Relaxed surfaces of Ba3NiO4 (R3c)

Miller indices refer to the conventional cell with roughly a = 7.8 Å, c = 16.7 Å. A slab's termination, or an adsorbate's site, needn't be the most stable one. Unless it was free, the lattice is the bulk crystal's, which may come from another functional.

A (0001) slab (24 Ba, 8 Ni and 32 O atoms, net moment 16 μB), relaxed in r2SCAN with the first 30 atoms held:
64
Lattice="7.8318 0 0 0 13.5651 0 0 0 26.9214" pbc="T T F"
O 6.935 1.584 12.029
O 2.992 5.214 12.029
O 5.737 6.767 12.029
O 3.019 8.367 12.029
O 6.908 11.996 12.029
O 1.821 13.55 12.029
Ni 0 0 12.133
Ba 4.576 0.005 12.067
Ba 1.632 2.817 12.067
Ba 5.539 3.961 12.067
Ba 0.66 6.788 12.067
Ni 3.916 6.783 12.133
Ba 5.548 9.599 12.067
Ba 1.623 10.743 12.067
O 0 4.522 13.461
O 3.916 11.304 13.461
O 4.84 0.692 14.809
O 2.095 2.245 14.809
Ba 7.171 2.266 14.847
O 4.813 3.845 14.809
Ba 2.284 5.078 14.847
Ba 6.208 6.222 14.847
O 0.924 7.474 14.809
Ba 3.255 9.048 14.847
O 6.011 9.028 14.809
O 0.897 10.628 14.809
Ba 6.2 11.86 14.847
Ba 2.293 13.004 14.847
Ni 3.916 2.261 14.914
Ni 0 9.043 14.914
O 0.02 0.016 8.524
Ni 7.784 4.624 9.188
Ba 7.137 11.438 9.245
Ba 2.257 0.424 9.275
Ba 6.36 1.703 9.272
O 0.944 6.207 9.337
Ni 3.945 11.187 9.262
Ba 3.213 4.451 9.393
O 5.948 4.72 9.362
Ba 6.283 7.377 9.381
Ba 2.267 8.527 9.389
O 4.776 9.519 9.371
O 0.944 3.116 9.493
O 2.102 11.104 9.469
O 4.776 12.779 9.53
O 3.882 2.368 10.596
O 0.015 8.956 10.659
O 3.901 6.868 16.294
O 0.035 13.461 16.364
O 6.961 3.052 17.384
O 1.813 4.708 17.445
O 2.985 12.714 17.416
O 6.98 6.308 17.539
Ba 1.66 7.3 17.525
Ba 5.469 8.441 17.532
O 5.8 11.099 17.544
Ba 0.698 11.38 17.524
Ba 5.39 0.557 17.645
Ba 1.655 1.834 17.642
O 2.966 9.623 17.573
Ba 4.606 4.39 17.676
Ni 7.803 4.638 17.651
Ni 3.964 11.199 17.719
O 3.894 2.244 18.399

A (11-20) slab (18 Ba, 6 Ni and 24 O atoms, net moment 12 μB), relaxed in r2SCAN:
48
Lattice="7.1671 0 0 -1.3912 10.5247 0 0 0 27.2731" pbc="T T F"
O 2.485 7.893 8.065
Ba 3.753 5.546 8.295
Ba 1.254 10.256 8.289
O 4.364 1.447 9.009
O 2.057 3.748 8.994
Ba 6.807 2.63 9.08
O 0.491 0.103 9.603
O 5.949 5.189 9.593
Ni 3.279 2.666 9.776
Ni 2.617 7.949 9.834
Ba -1.01 7.877 10.32
O 3.411 6.544 10.689
O 1.593 9.186 10.701
Ba 5.064 0.452 11.395
Ba 1.4 4.793 11.402
O 3.206 2.626 11.618
O 6.783 2.621 11.832
Ba 1.473 0.463 11.982
Ba 4.986 4.806 11.987
O -0.109 6.677 12.621
O 5.141 9.045 12.592
Ba 2.547 7.885 12.985
O 2.887 5.259 13.641
Ni -0.99 7.939 13.609
O 2.192 10.521 13.632
Ni -0.294 2.677 13.664
Ba 3.243 2.622 14.288
O 0.587 1.414 14.652
O 5.836 3.783 14.681
Ba 0.777 5.726 15.291
Ba 4.29 10.068 15.286
O 6.088 7.884 15.441
O 2.511 7.889 15.655
Ba 4.369 5.714 15.878
Ba 0.704 10.055 15.871
O 4.106 1.282 16.584
O 2.288 3.924 16.572
Ba -0.315 2.615 16.953
Ni 3.312 2.687 17.44
Ni 2.584 7.929 17.497
O -0.205 5.365 17.67
O 5.254 10.451 17.68
Ba 6.111 7.893 18.193
O 3.668 6.709 18.264
O 1.361 9.01 18.279
Ba 4.448 0.284 18.978
Ba 1.95 4.993 18.985
O 3.18 2.631 19.208

A (0001) slab (12 Ba, 4 Ni and 16 O atoms, net moment 8 μB), relaxed in r2SCAN with the first 16 atoms held:
32
Lattice="7.8318 0 0 -3.9159 6.7826 0 0 0 25.5731" pbc="T T F"
O 4.84 0.692 10.68
O 2.095 2.245 10.68
Ba -0.66 2.266 10.719
O 4.813 3.845 10.68
Ba 2.284 5.078 10.719
Ba -1.623 6.222 10.719
Ni 3.916 2.261 10.785
O 0 0 12.112
Ba 5.548 0.556 13.499
Ba 1.623 1.7 13.499
O -0.924 2.953 13.461
O 1.821 4.506 13.461
Ba 4.576 4.527 13.499
O -0.897 6.106 13.461
Ni 0 4.522 13.565
O 3.916 2.261 14.893
Ni 0 0 7.8
O 1.884 0 7.969
O -0.942 1.631 7.969
O 2.974 5.151 7.969
Ba 1.546 2.742 8.058
Ba -2.314 4.073 8.058
Ba 0.768 6.75 8.058
O 0 4.522 9.092
Ni 0 0 16.137
O 6.045 0.023 16.056
O 0.914 1.535 16.056
O 4.789 5.224 16.056
Ba -1.578 2.848 16.348
Ba 2.239 3.992 16.348
Ba -0.66 6.725 16.348
O 0 4.522 16.968

A (10-14) slab (18 Ba, 6 Ni and 24 O atoms, net moment 12 μB), relaxed in r2SCAN with the first 16 atoms held:
48
Lattice="7.8318 0 0 0 10.6162 0 0 0 25.8588" pbc="T T F"
Ba 5.539 4.117 11.453
Ba 2.293 9.425 11.453
O 2.992 3.03 12.076
O 4.84 8.338 12.076
Ba 0.66 1.709 12.933
O 5.737 1.707 12.89
O 0 4.369 12.934
O 2.095 7.015 12.89
Ba 7.171 7.017 12.933
O 0 9.678 12.934
Ni 3.916 1.748 12.987
Ni 3.916 7.056 12.987
O 3.019 0.344 13.728
O 4.813 5.652 13.728
Ba 2.284 4.622 14.406
Ba 5.548 9.93 14.406
Ba 6.46 4.518 8.107
Ba 1.372 9.826 8.107
O 0.97 3.45 8.731
O 6.861 8.758 8.731
O 4.234 4.894 9.289
O 3.598 10.202 9.289
Ba 3.329 2.197 9.378
O 6.029 2.335 9.399
Ba 4.503 7.506 9.378
O 1.803 7.643 9.399
Ni 0.012 2.164 9.544
Ni 7.819 7.472 9.544
O 0.836 0.673 10.153
O 6.996 5.981 10.153
Ba 1.727 5.11 10.713
Ba 6.105 10.418 10.713
Ba 6.132 3.617 15.116
Ba 1.7 8.925 15.116
O 0.872 2.703 15.68
O 6.96 8.011 15.68
O 6.014 1.109 16.439
Ba 3.314 1.226 16.444
O 1.818 6.418 16.439
Ba 4.518 6.534 16.444
Ni 7.824 1.365 16.543
Ni 0.008 6.673 16.543
O 3.607 3.85 16.563
O 4.225 9.158 16.563
O 6.895 5.244 17.078
O 0.937 10.552 17.078
Ba 1.421 4.207 17.741
Ba 6.411 9.515 17.741

A (01-15) slab (24 Ba, 8 Ni and 32 O atoms, net moment 16 μB), relaxed in r2SCAN with the first 25 atoms held:
64
Lattice="7.8318 0 0 3.9159 12.5979 0 0 0 28.1798" pbc="T T F"
Ba 2.293 2.563 11.886
O 9.652 8.321 12.11
Ba 4.576 8.356 12.135
Ni 7.832 8.381 12.197
Ba 6.2 1.537 12.391
O 6.908 6.927 12.795
O 0.897 0.414 12.9
O 7.832 3.682 12.889
Ba 9.455 5.819 13.383
Ba 7.171 11.612 13.632
O 9.927 11.577 13.606
Ni 3.916 11.637 13.694
Ba 5.548 4.793 13.888
O 4.84 10.183 14.292
O 3.019 3.67 14.397
O 3.916 6.938 14.386
Ba 10.124 9.075 14.88
O 5.737 2.235 15.103
Ba 8.492 2.27 15.129
Ni 3.916 2.295 15.191
Ba 6.2 8.049 15.385
O 2.992 0.841 15.789
O 8.729 6.926 15.894
O 7.832 10.194 15.883
Ba 9.455 12.331 16.376
Ba 9.071 4.404 8.043
O 7.987 6.655 8.542
O 7.017 3.228 8.658
Ba 6.075 8.26 8.882
Ni 7.946 1.687 9.067
O 1.938 1.873 9.107
Ba 4.655 1.883 9.224
Ba 10.065 7.564 9.654
O 3.962 9.717 9.941
O 6.91 0.488 9.987
O 4.708 6.563 10.017
Ba 5.428 11.864 10.425
Ni 3.828 4.973 10.488
O 1.97 5.077 10.507
Ba 6.989 5.069 10.663
Ba 9.593 10.93 10.936
O 7.094 9.59 11.002
O 3.927 0.345 11.247
O 4.797 3.562 11.222
Ba 3.125 5.525 16.643
O 5.978 5.503 16.57
Ni 7.796 5.552 16.688
Ba 5.636 11.374 16.953
O 8.674 4.021 17.153
O 10.912 10.272 17.334
O 7.792 0.834 17.388
Ba 6.176 2.958 17.777
O 5.844 8.614 18.006
Ni 4.047 8.913 18.084
Ba 8.58 8.845 18.21
Ba 2.493 2.194 18.456
O 3.112 7.414 18.534
O 4.135 4.18 18.684
O 4.855 0.818 18.761
Ba 5.198 6.28 19.259
O 6.014 12.363 19.438
Ba 11.092 12.057 19.493
Ni 7.757 12.045 19.595
O 8.908 10.746 19.853
